Relaxed structures: amorphous SiO2/HfO2 with an oxide layer of 75% Ra and 25% Zr

Each slab has the added oxide between SiO2 below and HfO2 above. Learned potentials melted, quenched and relaxed it. DFT then relaxed only its middle, for up to 12 steps.

A slab (Hf24O106Ra6Si24Zr2), relaxed in r2SCAN:
162
Lattice="10.5 0 0 0 10.5 0 0 0 30" pbc="T T F"
O 8.751 1.072 5.39
O 0.899 1.515 5.506
O 9.747 3.645 5.597
O 7.981 8.925 5.667
O 6.188 0.344 5.867
O 3.649 1.097 5.921
O 9.071 6.394 5.873
Si 9.928 2.061 5.977
Si 7.746 10.481 6.107
O 7.373 4.471 6.246
Si 8.949 4.845 6.379
Si 2.13 1.106 6.505
Si 8.864 7.868 6.548
O 10.311 8.581 6.628
Si 5.07 1.144 6.72
O 5.533 2.681 6.886
O 1.906 10.106 7.081
Si 6.373 3.944 7.396
O 9.815 1.931 7.606
O 2.064 2.247 7.638
O 8.029 0.079 7.712
O 5.334 5.141 7.737
Si 0.784 9.171 7.765
O 9.45 4.824 7.936
O 8.181 7.773 8.033
O 4.922 0.519 8.22
Si 9.256 0.728 8.545
O 1.421 7.861 8.45
O 7.304 3.575 8.69
O 10.433 10.126 8.777
O 3.167 4.187 8.887
Si 4.35 5.271 9.006
Si 2.384 2.801 9.101
O 3.718 6.763 9.085
Si 8.465 4.587 9.216
Si 7.767 7.507 9.553
O 7.746 5.916 9.737
Si 2.354 7.354 9.711
Si 4.684 1.046 9.774
O 3.127 1.525 9.817
O 0.992 3.064 9.856
O 8.681 1.16 10.014
O 6.299 8.069 9.954
O 5.24 5.017 10.306
O 5.384 2.385 10.427
O 9.245 4.111 10.548
O 8.881 8.112 10.564
O 2.501 8.728 10.556
O 5.235 10.323 10.673
O 1.983 6.182 10.83
Si 0.099 3.451 11.108
Si 4.928 3.733 11.24
Si 5.788 8.918 11.251
O 3.279 3.791 11.407
Si 8.857 1.117 11.641
O 10.106 2.146 11.943
Si 2.388 5.058 11.988
O 4.531 8.26 12.097
Si 8.717 8.69 12.085
Si 2.959 8.868 12.1
O 9.409 10.172 12.117
O 0.89 4.337 12.22
O 7.088 8.89 12.244
O 3.096 10.415 12.524
O 7.639 1.578 12.586
O 5.628 4.078 12.624
O 9.425 7.768 13.181
O 1.989 8.163 13.154
O 3.166 5.427 13.333
O 5.568 0.244 13.512
O 3.682 2.057 13.63
Si 3.997 0.495 13.789
Ra 7.882 5.201 13.906
Si 6.786 1.238 14.006
Ra 1.089 1.778 14.214
Zr 4.413 3.803 14.341
Zr 0.49 8.179 14.62
O 6.197 2.578 14.677
Ra 4.476 7.568 14.946
O 7.673 0.345 14.999
O 3.481 10.332 15.148
O 7.092 7.276 15.36
O 0.075 9.96 15.393
O 2.661 3.624 15.472
O 5.319 4.991 15.645
O 9.54 2.248 15.693
O 9.917 6.982 15.914
O 1.905 7.524 15.873
Hf 9.022 0.242 16.437
O 8.082 4.879 16.549
Hf 8.091 7.121 16.952
O 0.504 4.596 17.148
Hf 9.241 3.411 17.235
Hf 2.455 3.883 17.364
Hf 6.152 4.294 17.43
Hf 0.879 6.675 17.423
O 8.566 9.036 17.367
O 7.294 2.621 17.667
O 4.368 3.399 17.742
Ra 3.085 10.478 17.826
O 9.687 1.228 18.11
O 6.49 6.261 18.11
O 1.748 2.257 18.249
O 2.628 5.789 18.37
O 9.743 6.518 18.648
O 1.576 8.204 18.63
O 6.273 0.245 18.82
O 9.191 3.646 19.323
Hf 6.85 2.003 19.641
O 6.255 4.098 19.585
Hf 0.225 2.136 19.688
O 3.996 8.889 19.809
Hf 2.808 7.23 19.918
O 6.853 8.188 20.048
Hf 6.469 6.177 20.131
Ra 9.595 9.099 20.079
Hf 10.053 5.24 20.306
O 1.001 3.844 20.361
Hf 5.69 9.731 20.395
Ra 3.632 3.532 20.463
O 4.538 6.299 20.741
O 1.09 0.891 20.816
O 8.236 1.234 20.76
O 5.105 1.276 20.779
O 1.142 6.562 20.838
O 8.299 6.101 20.911
O 2.935 4.952 22.506
O 6.436 4.953 22.504
O 9.943 4.96 22.509
O 2.937 10.204 22.501
O 6.441 10.203 22.502
O 9.935 10.209 22.503
O 2.938 2.23 22.698
O 6.44 2.229 22.698
O 9.938 2.237 22.695
O 2.938 7.479 22.7
O 6.44 7.479 22.698
O 9.94 7.485 22.697
Hf 1.186 1.119 22.984
Hf 4.688 1.117 22.985
Hf 8.19 1.117 22.987
Hf 1.188 6.366 22.992
Hf 4.688 6.366 22.989
Hf 8.19 6.368 22.988
Hf 2.937 3.701 24.089
Hf 6.439 3.701 24.087
Hf 9.939 3.703 24.09
Hf 2.939 8.953 24.086
Hf 6.44 8.952 24.087
Hf 9.939 8.955 24.088
O 1.186 2.553 24.513
O 4.689 2.553 24.512
O 8.19 2.554 24.515
O 1.188 4.996 24.468
O 4.687 4.994 24.462
O 8.186 4.995 24.459
O 1.188 7.806 24.516
O 4.689 7.804 24.512
O 8.19 7.804 24.515
O 1.187 10.247 24.456
O 4.688 10.245 24.458
O 8.187 10.246 24.462

A slab (Hf24O106Ra6Si24Zr2), relaxed in r2SCAN:
162
Lattice="10.5 0 0 0 10.5 0 0 0 31" pbc="T T F"
O 8.5 3.417 5.385
O 6.526 1.433 5.903
Si 7.221 2.867 6.304
O 3.839 0.305 6.473
O 5.876 3.805 6.517
Si 9.366 3.855 6.774
Si 5.399 0.698 6.869
O 9.153 5.465 6.927
O 0.466 3.497 6.994
O 6.089 9.77 7.137
O 1.533 9.385 7.324
Si 2.679 0.043 7.621
O 3.312 3.668 7.617
O 8.234 2.994 7.657
O 7.688 7.738 7.715
Si 4.943 3.433 7.828
O 1.906 1.447 7.852
Si 1.785 3.06 7.919
Si 8.811 6.591 8.047
O 5.182 1.82 8.06
O 10.291 7.312 8.24
Si 6.584 8.789 8.304
Si 1.046 8.331 8.503
O 2.461 7.602 8.946
O 5.242 8.067 8.927
O 5.672 4.279 9.008
O 3.459 9.999 8.967
O 8.081 5.749 9.245
O 1.367 3.552 9.416
O 7.314 9.8 9.353
Si 3.756 8.474 9.498
O 0.505 9.265 9.717
Si 5.307 4.333 10.567
Si 8.156 4.792 10.64
O 3.883 3.501 10.665
Si 2.293 3.939 10.742
O 9.502 4.054 10.943
Si 7.584 9.68 10.957
O 6.772 3.899 11.06
O 3.638 8.149 11.1
O 2.327 5.555 11.183
O 4.908 5.805 11.194
Si 0.198 9.9 11.153
O 0.716 0.937 11.265
O 7.206 8.158 11.306
O 9.111 9.972 11.346
Si 3.558 6.534 11.688
O 6.653 0.102 11.926
O 7.994 5.809 11.917
O 1.741 3.174 12.071
O 1.051 9.067 12.258
Si 1.46 1.626 12.522
Si 7.584 7.207 12.56
O 2.77 0.741 12.889
Hf 2.848 9.261 13.042
O 3.383 7.043 13.209
O 8.97 7.619 13.288
Ra 10.041 4.845 13.385
O 6.302 7.088 13.52
Si 6.34 10.335 13.51
O 4.884 9.537 13.639
O 0.577 1.77 13.871
O 6.141 1.314 14.231
O 7.444 9.541 14.349
O 8.704 1.871 14.713
O 7.004 3.793 14.74
Zr 4.872 7.514 14.825
O 2.522 8.989 14.987
Si 10.162 1.25 15.144
Si 7.187 2.226 15.135
Zr 9.001 8.384 15.152
O 10.034 10.137 15.28
O 8.284 6.047 15.395
O 0.389 7.304 15.452
Si 7.037 5.094 15.745
O 5.555 5.825 15.734
O 3.05 6.756 15.985
Si 1.815 7.845 15.98
Ra 4.373 0.586 16.268
O 5.433 8.64 16.313
O 0.155 1.906 16.514
O 6.87 1.89 16.691
O 4.441 3.474 16.814
O 8.304 8.288 17.101
O 7.215 4.547 17.258
Hf 3.997 5.339 17.309
O 1.505 8.489 17.45
Ra 9.688 5.774 17.908
Hf 6.508 8.127 18.042
O 2.231 5.152 18.195
Ra 8.849 0.517 18.254
Hf 6.043 3.146 18.332
Ra 2.026 2.328 18.444
O 4.997 6.82 18.353
O 4.739 1.574 18.687
O 6.379 9.821 18.923
O 4.701 4.511 19.08
Si 1.532 8.584 19.098
O 3.046 8.886 19.509
O 0.517 9.798 19.565
O 0.992 7.205 19.802
O 7.162 7.157 19.754
O 7.043 1.928 19.859
O 7.033 4.416 19.861
O 0.345 4.497 19.911
Hf 5.619 5.904 20.21
Hf 5.502 0.567 20.285
Hf 2.192 5.424 20.274
O 10.017 1.83 20.428
O 2.945 3.502 20.527
O 3.498 0.56 20.801
O 3.76 6.726 20.964
Hf 0.247 0.222 21.432
Hf 6.979 3.317 21.536
Hf 3.527 8.78 21.479
Hf 0.112 3.42 21.565
Ra 9.14 7.296 21.652
O 5.438 1.981 21.837
O 5.294 9.555 21.833
Hf 3.382 2.214 21.895
O 5.622 4.748 22
O 9.073 9.948 22.03
O 1.42 1.82 22.116
O 8.807 4.232 22.074
O 1.553 4.845 22.141
O 1.771 9.53 22.124
O 0.068 3.244 23.74
O 3.565 3.236 23.742
O 7.062 3.24 23.744
O 0.066 8.493 23.741
O 3.567 8.488 23.733
O 7.066 8.492 23.737
O 0.068 0.52 23.927
O 3.568 0.515 23.935
O 7.068 0.519 23.93
O 0.065 5.771 23.938
O 3.566 5.762 23.929
O 7.068 5.766 23.932
Hf 5.316 4.647 24.223
Hf 1.813 4.652 24.224
Hf 8.817 4.654 24.225
Hf 1.817 9.902 24.219
Hf 5.318 9.901 24.219
Hf 8.818 9.903 24.22
Hf 0.068 1.987 25.322
Hf 3.567 1.985 25.326
Hf 7.068 1.985 25.325
Hf 0.067 7.241 25.326
Hf 3.568 7.235 25.317
Hf 7.067 7.238 25.32
O 1.815 0.837 25.748
O 5.32 0.838 25.747
O 8.818 0.837 25.748
O 1.813 3.279 25.698
O 5.312 3.28 25.702
O 8.819 3.279 25.695
O 1.819 6.089 25.749
O 5.317 6.089 25.743
O 1.819 8.531 25.692
O 5.316 8.53 25.691
O 8.816 8.532 25.693
O 8.815 6.09 25.754

A slab (Hf24O106Ra6Si24Zr2), relaxed in r2SCAN:
162
Lattice="10.5 0 0 0 10.5 0 0 0 30" pbc="T T F"
O 8.848 3.365 5.338
O 1.021 2.878 5.358
O 9.662 0.844 5.489
O 3.728 3.622 5.524
O 1.872 5.429 5.545
O 8.934 8.699 5.486
O 8.555 5.945 5.568
O 5.6 1.878 5.826
O 6.349 4.383 5.82
Si 10.038 2.383 5.878
Si 2.183 3.877 5.954
Si 7.954 4.515 6.084
O 3.03 7.819 6.172
Si 8.817 10.15 6.221
Si 5.149 3.364 6.272
Si 9.135 7.288 6.287
O 4.617 9.996 6.341
O 7.244 10.468 6.337
Si 1.817 6.752 6.5
O 0.26 7.228 6.465
Si 5.798 0.552 6.717
Si 4.233 8.568 7.007
O 5.679 7.827 7.202
O 10.024 2.492 7.506
O 2.139 3.711 7.575
O 8.223 7.359 7.646
O 8.171 4.303 7.7
O 9.385 9.998 7.722
O 4.959 3.397 7.9
O 2.187 6.271 8.012
O 5.723 0.973 8.299
Si 9.48 3.697 8.448
Si 6.803 7.678 8.371
O 3.749 8.803 8.521
O 1.15 9.013 8.519
O 0.044 4.913 8.551
Si 1.66 4.864 8.607
Si 10.202 9.527 9.003
Si 5.225 2.321 9.083
O 6.285 6.469 9.33
O 7.005 8.93 9.424
Si 2.463 8.917 9.477
O 10.458 0.372 9.862
O 3.855 2.294 9.936
O 9.346 3.201 9.962
O 9.455 8.424 9.955
O 6.394 2.698 10.145
O 2.242 4.454 10.059
O 2.463 10.255 10.393
O 2.369 7.689 10.527
Si 8.014 8.686 10.698
Si 2.76 3.105 10.837
Si 1.152 0.544 10.941
Si 6.098 6.415 10.935
O 1.532 2.085 11.064
O 9.303 5.615 11.206
Si 9.441 3.994 11.385
O 4.599 6.672 11.447
O 6.438 4.965 11.478
Si 6.647 3.379 11.586
O 7.235 7.481 11.557
O 8.34 9.887 11.745
Si 3.204 7.407 11.903
O 8.176 3.247 12.137
O 3.379 3.563 12.249
O 0.538 10.381 12.298
O 0.219 4.012 12.372
Zr 0.131 6.052 12.689
O 3.696 8.698 12.696
O 5.777 2.802 12.797
O 2.193 6.531 12.846
Si 9.627 9.726 12.792
O 9.771 8.105 12.978
O 3.78 1.172 13.364
Si 4.219 2.722 13.401
Hf 4.764 9.968 13.863
O 6.52 8.751 14.011
Hf 7.86 7.132 14.14
O 9.43 5.765 14.182
O 9.284 10.454 14.2
O 6.227 0.754 14.685
O 4.19 3.43 14.835
O 6.602 5.874 14.798
Ra 7.626 3.473 14.991
Ra 3.996 6.155 15.197
Zr 7.623 9.986 15.311
O 3.933 9.507 15.473
O 8.379 8.094 15.746
Ra 1.244 9.268 15.886
Ra 4.801 1.37 16.926
O 2.169 7.06 16.968
O 7.311 0.023 17.175
O 6.735 3.459 17.401
O 1.863 0.464 17.641
Ra 1.836 3.607 18.211
Ra 7.438 7.133 18.282
O 3.724 5.49 18.852
Hf 2.413 7.08 18.894
O 9.124 9.107 18.917
O 8.951 1.869 19.012
O 8.694 4.977 19.041
O 3.727 8.81 19.028
Hf 7.76 0.097 19.153
O 3.472 1.766 19.227
Hf 7.46 3.35 19.177
O 0.898 5.901 19.447
Hf 2.401 10.417 19.422
O 6.334 1.526 19.594
O 1.258 8.622 19.629
O 6.408 9.319 19.745
O 5.882 3.86 20.333
O 0.625 3.463 20.4
O 5.882 6.85 20.464
O 0.814 0.376 20.602
Hf 9.935 5.21 20.585
Hf 10.076 8.947 20.628
Hf 4.708 2.048 20.715
Hf 4.573 5.358 20.671
Hf 4.869 8.599 20.703
Hf 10.021 1.908 20.757
O 3.815 0.055 21.138
O 8.738 0.082 21.121
O 3.376 7.076 21.147
O 9.195 7.122 21.059
O 8.655 3.505 21.2
O 3.506 3.613 21.241
O 4.711 1.837 22.83
O 9.958 1.834 22.811
O 4.709 5.335 22.83
O 9.958 5.329 22.815
O 4.711 8.831 22.829
O 9.959 8.834 22.813
O 2.183 1.833 23.018
O 7.43 1.83 23.014
O 2.184 5.329 23.02
O 7.429 5.331 23.008
O 2.185 8.834 23.019
O 7.43 8.83 23.005
Hf 3.299 0.084 23.312
Hf 8.547 0.08 23.292
Hf 3.301 3.581 23.316
Hf 8.547 3.581 23.293
Hf 3.302 7.082 23.313
Hf 8.549 7.08 23.293
Hf 0.706 1.83 24.401
Hf 5.966 1.829 24.412
Hf 0.71 5.328 24.403
Hf 5.966 5.33 24.409
Hf 0.71 8.831 24.4
Hf 5.968 8.828 24.407
O 1.855 0.081 24.833
O 4.67 0.084 24.784
O 7.114 0.075 24.826
O 9.914 0.086 24.766
O 1.858 3.578 24.837
O 4.672 3.585 24.789
O 7.114 3.582 24.826
O 9.916 3.58 24.768
O 1.857 7.081 24.829
O 4.67 7.082 24.789
O 7.115 7.081 24.823
O 9.917 7.082 24.767

A slab (Hf24O106Ra6Si24Zr2), relaxed in r2SCAN:
162
Lattice="10.5 0 0 0 10.5 0 0 0 30" pbc="T T F"
O 0.013 8.662 5.243
O 0.058 4.29 5.251
O 8.322 10.027 5.322
O 9.067 2.102 5.359
O 1.52 6.485 5.494
O 8.272 7.332 5.517
O 6.614 1.457 5.641
O 2.605 4.09 5.616
O 2.578 8.879 5.583
O 8.034 4.657 5.713
Si 9.26 3.594 5.92
Si 9.034 8.709 5.893
Si 8.101 0.973 5.996
Si 1.323 4.971 5.991
Si 1.286 8.006 5.971
O 4.821 10.1 6.006
O 4.25 2.17 6.1
O 4.728 7.453 6.137
O 4.949 4.838 6.439
Si 3.943 8.838 6.433
Si 5.319 1.043 6.496
Si 3.852 3.66 6.528
Si 8.076 6.075 6.52
Si 5.199 6.271 7.143
O 6.773 6.34 7.404
O 9.481 3.463 7.537
O 9.126 8.83 7.517
O 8.233 0.871 7.619
O 1.112 4.947 7.619
O 9.29 6.03 7.602
O 1.049 8.034 7.584
O 3.565 8.89 8.012
O 5.707 0.946 8.086
O 3.523 3.583 8.089
Si 10.117 4.784 8.241
Si 10.39 8.672 8.52
O 4.507 6.543 8.59
Si 7.152 0.854 8.838
O 1.491 1.993 8.865
O 0.361 10.151 9.003
Si 4.077 7.969 9.246
Si 2.75 2.976 9.361
O 7.421 10.06 9.708
Si 0.843 0.893 9.831
O 7.565 2.09 9.769
O 9.943 4.577 9.832
O 10.017 7.748 9.757
O 5.371 8.633 9.898
O 3.752 2.019 10.206
O 2.231 4.117 10.404
O 2.974 7.856 10.415
Si 6.625 9.134 10.756
O 7.675 7.99 11.083
Si 9.266 7.703 11.195
O 0.791 1.101 11.33
Si 9.211 4.641 11.296
Si 7.466 2.343 11.373
O 7.739 3.965 11.383
O 5.928 2.128 11.745
Si 4.353 2.172 11.717
O 9.12 6.171 11.707
Si 2.665 4.465 11.943
Si 3.192 7.568 12.027
O 6.157 9.96 12.065
O 4.101 3.735 12.174
O 2.735 6.035 12.204
O 10.094 8.492 12.279
O 8.293 1.42 12.382
O 9.95 3.89 12.506
O 4.755 7.669 12.497
O 3.748 1.014 12.646
O 2.61 8.78 12.936
O 1.806 3.836 13.138
Zr 4.505 9.68 13.2
Si 0.384 4.426 13.735
Ra 5.817 5.425 13.896
O 0.367 6.029 13.868
Zr 7.522 0.377 14.03
Ra 1.056 0.892 13.986
O 8.055 8.924 14.05
Hf 9.665 7.798 14.202
O 6.536 2.048 14.796
O 5.482 10.156 14.794
O 0.183 3.695 15.142
O 8.977 0.666 15.347
O 0.221 8.91 15.432
O 3.868 5.496 15.666
O 8.859 6.727 15.67
O 3.081 1.31 15.789
Hf 4.996 1.41 16.007
O 6.715 5.318 16.413
Ra 1.326 6.008 16.389
Ra 8.473 3.136 16.558
Hf 9.408 9.679 16.835
O 7.509 9.089 17.035
O 5.215 3.13 17.145
Hf 4.872 5.334 17.337
Hf 7.731 6.856 17.349
O 5.564 7.278 17.621
O 5.577 0.613 17.702
O 10.205 0.535 18.011
O 9.714 8.009 18.056
Ra 1.965 2.049 18.278
O 2.988 5.467 18.424
O 8.55 5.371 18.507
Hf 5.989 9.157 18.468
O 7.752 1.546 18.802
O 3.983 9.377 18.852
Hf 5.97 2.508 18.98
O 5.278 4.505 19.272
O 7.322 7.821 19.326
Ra 1.817 8.088 19.301
O 9.971 2.998 19.611
Hf 9.339 1.067 19.921
O 4.415 1.941 19.992
Hf 9.086 7.971 20.154
Hf 9.032 4.642 20.271
Hf 3.51 4.841 20.292
O 10.043 9.638 20.308
O 2.042 0.226 20.385
O 6.038 10.023 20.383
Hf 4.033 10.499 20.445
O 10.261 6.416 20.505
O 2.191 3.458 20.635
O 7.185 3.4 20.659
O 2.542 6.332 21.111
O 8.143 0.739 21.601
O 0.128 1.286 21.79
O 3.298 9.113 21.815
O 10.358 4.404 21.962
O 8.161 5.546 22.001
O 4.744 4.76 22.117
O 8.333 8.377 22.057
O 5.648 8.134 22.198
Hf 1.251 2.929 22.363
Hf 6.236 3.242 22.384
Hf 1.537 10.084 22.398
O 5.541 1.32 22.538
Hf 6.678 9.98 22.466
Hf 1.143 6.191 22.62
O 0.685 8.16 22.735
O 2.564 1.48 22.89
Hf 6.815 6.664 23.146
Hf 9.235 1.165 23.308
O 7.869 2.66 23.43
O 2.179 4.386 23.369
Hf 9.024 4.473 23.526
Hf 4.023 8.3 23.601
O 6.746 4.736 23.832
O 2.727 6.714 23.827
Hf 9.408 8.444 23.767
Hf 4.034 4.973 23.932
O 0.056 10.216 23.919
Hf 4.15 1.071 23.971
O 10.331 2.853 23.951
O 10.107 6.133 24.012
O 8.057 10.122 23.974
O 2.828 9.862 24.131
O 5.341 9.881 24.092
O 4.481 3.021 24.446
O 5.112 6.686 24.365
O 7.874 7.422 24.538

A slab (Hf24O106Ra6Si24Zr2), relaxed in r2SCAN:
162
Lattice="10.5 0 0 0 10.5 0 0 0 30" pbc="T T F"
O 4.976 3.59 5.361
O 7.311 4.863 5.412
O 5.118 6.359 5.421
O 6.064 8.851 5.473
O 5.819 0.955 5.562
O 8.28 0.032 5.694
O 0.345 1.408 5.739
O 8.697 2.614 5.667
O 3.318 1.573 5.839
Si 5.746 4.946 5.877
Si 4.845 2.131 6.113
O 3.46 8.271 6.076
Si 6.719 10.214 6.098
Si 9.296 1.217 6.243
Si 8.514 4.124 6.225
O 9.864 5.05 6.17
Si 5.002 7.804 6.151
Si 1.825 1.175 6.417
O 1.703 10.051 6.423
O 1.164 7.209 6.628
Si 2.095 8.552 6.903
Si 0.31 5.913 7.202
O 5.679 4.941 7.51
O 5.481 2.404 7.623
O 1.847 2.175 7.705
O 7.958 3.794 7.721
O 6.62 9.999 7.735
O 5.318 7.782 7.751
O 9.252 0.925 7.872
O 1.253 4.799 7.934
Si 6.4 3.652 8.194
O 9.771 6.56 8.227
O 2.117 8.838 8.501
Si 1.799 3.466 8.683
Si 5.643 9.071 8.684
O 8.858 8.914 8.902
O 4.357 10.012 9.002
Si 9.223 10.477 9.189
O 3.209 3.944 9.261
Si 9.502 7.519 9.489
Si 2.913 9.685 9.646
O 0.195 0.215 9.821
O 6.373 3.764 9.807
O 0.926 2.865 9.924
O 4.796 5.975 9.879
O 6.149 8.744 10.2
O 2.54 0.667 10.265
Si 3.46 5.124 10.341
O 8.302 0.403 10.448
O 8.431 6.742 10.395
O 0.309 7.786 10.38
Si 1.091 1.358 10.522
O 2.177 6 10.631
Si 5.685 4.9 10.735
O 2.747 8.654 10.872
Si 1.665 7.458 11.225
O 4.335 4.344 11.534
O 6.71 5.47 11.792
Si 7.964 6.562 11.931
Si 6.07 8.915 11.853
Si 8.255 0.226 12.066
O 0.808 1.527 12.11
O 6.702 10.392 12.324
O 7.241 7.912 12.419
O 8.699 1.674 12.681
O 4.793 8.692 12.723
O 1.543 7.423 12.777
O 9.226 9.699 12.911
O 8.897 5.901 12.995
Si 10.241 1.952 13.296
Ra 2.655 9.879 13.636
Ra 7.36 3.803 13.769
O 10.152 3.38 13.916
O 10.497 0.815 14.436
Si 9.801 9.807 14.493
Ra 0.529 5.852 14.559
O 0.396 8.769 15
O 3.828 1.394 15.196
Ra 6.336 8.702 15.435
O 8.709 9.819 15.669
O 8.901 6.979 16
O 3.625 9.044 16.204
O 7.231 4.201 16.257
Ra 8.543 1.83 16.738
Zr 3.743 0.576 16.855
O 1.287 7.197 16.961
O 5.894 0.424 17.111
Zr 10.058 8.214 17.1
O 1.742 0.829 17.344
Hf 8.111 5.678 17.301
O 6.359 6.856 17.291
O 9.793 4.393 17.48
Hf 2.963 7.922 17.693
Ra 5.188 4.004 17.951
O 9.284 6.929 18.606
O 9.838 9.67 18.585
O 4.259 1.621 18.716
O 4.023 6.437 18.665
O 1.998 9.152 18.837
O 9.84 1.973 18.925
O 4.584 9.069 18.907
O 7.175 9.14 18.863
Hf 0.917 0.501 19.107
O 7.082 2.186 19.129
Hf 0.345 3.873 19.069
Hf 6.019 0.373 19.165
Hf 6.039 7.473 19.224
O 7.204 5.434 19.255
O 1.759 2.513 19.492
O 1.645 5.216 19.547
Hf 8.722 9.186 20.364
Hf 8.57 1.953 20.496
Hf 3.425 2.065 20.505
Hf 3.207 5.913 20.535
Hf 8.741 6.088 20.479
Hf 3.283 9.15 20.569
O 7.47 0.291 20.724
O 2.208 0.374 20.705
O 9.603 4.039 20.702
O 4.246 3.967 20.768
O 7.423 7.548 20.768
O 9.978 0.433 20.942
O 4.776 0.46 20.944
O 2.227 7.544 20.908
O 4.787 7.42 20.956
O 9.956 7.597 21.021
O 3.545 2.236 22.617
O 8.796 2.231 22.617
O 3.547 5.729 22.612
O 8.794 5.733 22.612
O 3.545 9.245 22.61
O 8.793 9.244 22.608
O 0.82 2.234 22.816
O 6.07 2.23 22.806
O 0.817 5.731 22.809
O 6.069 5.727 22.813
O 0.818 9.235 22.806
O 6.067 9.23 22.809
Hf 4.951 0.481 23.098
Hf 10.201 0.484 23.101
Hf 4.952 3.977 23.103
Hf 10.204 3.98 23.104
Hf 4.957 7.479 23.099
Hf 10.205 7.484 23.096
Hf 2.288 2.232 24.203
Hf 7.535 2.228 24.199
Hf 2.29 5.731 24.195
Hf 7.54 5.728 24.198
Hf 2.289 9.235 24.193
Hf 7.54 9.232 24.195
O 1.136 0.481 24.627
O 3.578 0.484 24.572
O 6.384 0.481 24.624
O 8.827 0.48 24.573
O 1.139 3.985 24.63
O 3.58 3.982 24.576
O 6.387 3.976 24.628
O 8.827 3.983 24.572
O 1.143 7.483 24.618
O 3.581 7.484 24.565
O 6.393 7.479 24.624
O 8.832 7.485 24.565

A slab (Hf24O106Ra6Si24Zr2), relaxed in r2SCAN:
162
Lattice="10.5 0 0 0 10.5 0 0 0 31" pbc="T T F"
O 4.485 0.013 5.302
O 4.401 7.62 5.364
O 4.502 2.638 5.848
O 2.312 8.982 5.942
Si 3.951 9.093 5.901
O 3.802 5.15 6.044
Si 5.057 1.201 6.299
O 6.688 1.162 6.464
Si 4.222 6.594 6.645
O 2.048 3.235 6.676
Si 3.596 3.694 6.692
O 0.42 6.954 7.079
Si 1.615 8.083 7.151
O 10.227 4.294 7.301
O 8.996 0.065 7.351
O 5.656 6.439 7.387
O 4.698 9.013 7.364
O 8.428 6.353 7.577
O 2.917 7.122 7.56
Si 7.608 0.792 7.78
O 4.47 0.941 7.816
Si 0.862 3.185 7.776
Si 9.959 5.845 7.818
O 0.477 1.61 7.959
O 0.916 9.347 7.952
Si 10.395 0.1 8.213
O 4.059 3.789 8.24
Si 6.963 6.134 8.28
Si 5.059 10.08 8.512
O 6.933 4.547 8.57
O 8.03 2.126 8.651
O 6.671 10.283 8.679
O 1.39 3.783 9.203
O 10.153 5.76 9.414
Si 7.285 3.274 9.548
Si 4.252 3.186 9.688
O 6.84 6.897 9.72
O 10.068 10.401 9.769
O 4.3 9.979 9.947
O 3.344 1.903 10.044
O 5.798 2.739 9.982
Si 0.781 4.909 10.219
O 3.679 4.347 10.636
O 1.722 6.09 10.784
Si 3.665 0.622 10.925
O 8.244 3.387 10.863
O 8.706 8.273 10.872
Si 9.414 9.718 11.054
Si 7.221 7.588 11.156
O 0.196 4.089 11.457
O 6.229 8.842 11.476
O 8.38 0.292 11.632
O 2.311 0.227 11.67
O 5.717 4.836 12.028
O 4.766 1 12.135
Si 9.334 3.527 12.111
Si 4.165 4.618 12.131
O 2.504 8.235 12.094
O 0.071 9.402 12.153
Si 2.046 6.674 12.257
O 7.284 6.735 12.53
Si 1.632 9.532 12.5
Zr 6.663 10.47 12.475
O 3.401 5.891 12.764
O 9.794 2.262 13.042
O 3.815 3.315 13.068
O 8.738 4.583 13.152
O 0.982 6.524 13.406
Si 4.844 2.135 13.491
O 6.401 2.626 13.524
Zr 6.844 4.913 13.635
O 1.717 9.733 14.096
O 6.985 9.791 14.177
Ra 9.245 7.536 14.258
Si 10.417 2.288 14.592
O 4.541 1.253 14.755
O 1.42 2.704 14.801
O 5.226 5.053 15.013
O 10.215 0.703 15.132
Ra 2.341 5.036 15.273
Ra 4.275 8.912 15.26
O 9.378 3.154 15.513
Si 0.938 10.159 15.505
O 7.697 5.548 15.583
Ra 7.364 1.276 16.015
O 0.194 8.853 16.12
O 10.449 6.022 16.422
O 2.056 0.083 16.522
Hf 5.909 5.454 16.825
Hf 9.038 4.654 16.851
O 2.778 7.285 17.016
O 5.994 7.394 17.14
O 5.537 10.257 17.075
Ra 3.579 1.928 17.19
Hf 0.823 7.5 17.591
O 7.024 3.935 17.684
O 4.244 5.036 17.848
O 9.553 3.189 18.263
Hf 6.019 8.973 18.439
O 1.393 5.773 18.73
O 8.995 5.554 18.757
O 9.964 8.194 18.821
Hf 3.255 6.444 18.925
Ra 10.325 0.391 18.955
O 7.671 1.257 19.05
O 1.643 2.995 18.95
O 2.653 0.54 19.347
O 2.123 8.273 19.379
Hf 7.777 3.113 19.514
O 7.654 9.07 19.488
Hf 0.197 4.391 19.599
O 4.629 7.926 19.553
O 5.258 10.303 19.867
Hf 8.739 7.208 20.026
O 6.863 6.417 20.282
Hf 3.412 9.501 20.408
Hf 2.497 2.135 20.533
O 9.347 3.254 20.849
Hf 6.992 0.243 20.93
O 3.763 5.81 20.936
O 10.136 6.003 20.975
O 6.578 2.435 21.066
O 1.387 3.953 21.28
Hf 5.366 7.088 21.339
O 8.941 0.118 21.36
O 1.04 1.302 21.608
O 3.945 3.13 21.583
O 3.512 0.562 21.792
O 6.41 8.86 21.93
O 9.08 8.043 22.044
O 3.457 8.312 22.227
Hf 0.016 2.898 22.532
Hf 2.869 4.682 22.565
Hf 5.502 2.767 22.867
Hf 10.232 6.435 22.947
Hf 10.023 9.888 22.925
O 6.192 6.513 23.043
O 6.287 0.814 23.065
O 1.742 6.184 23.21
Hf 2.646 1.093 23.445
O 9.835 4.518 23.491
Hf 7.508 8.136 23.526
O 9.794 1.35 23.587
O 1.893 3.021 23.617
O 4.527 4.645 23.719
O 1.36 10.148 23.748
O 7.315 3.225 23.782
O 0.274 8.059 23.996
Hf 2.365 8.217 24
O 8.45 9.816 24.143
O 8.571 6.558 24.232
O 4.362 1.836 24.268
Hf 8.083 1.474 24.703
Hf 5.169 6.358 24.742
O 3.482 9.95 24.7
Hf 5.401 10.401 24.682
Hf 8.208 4.601 24.917
O 5.967 8.429 24.852
O 3.415 7.09 25.244
O 6.553 5.36 25.716
O 8.806 2.945 25.822
O 6.641 0.782 25.872
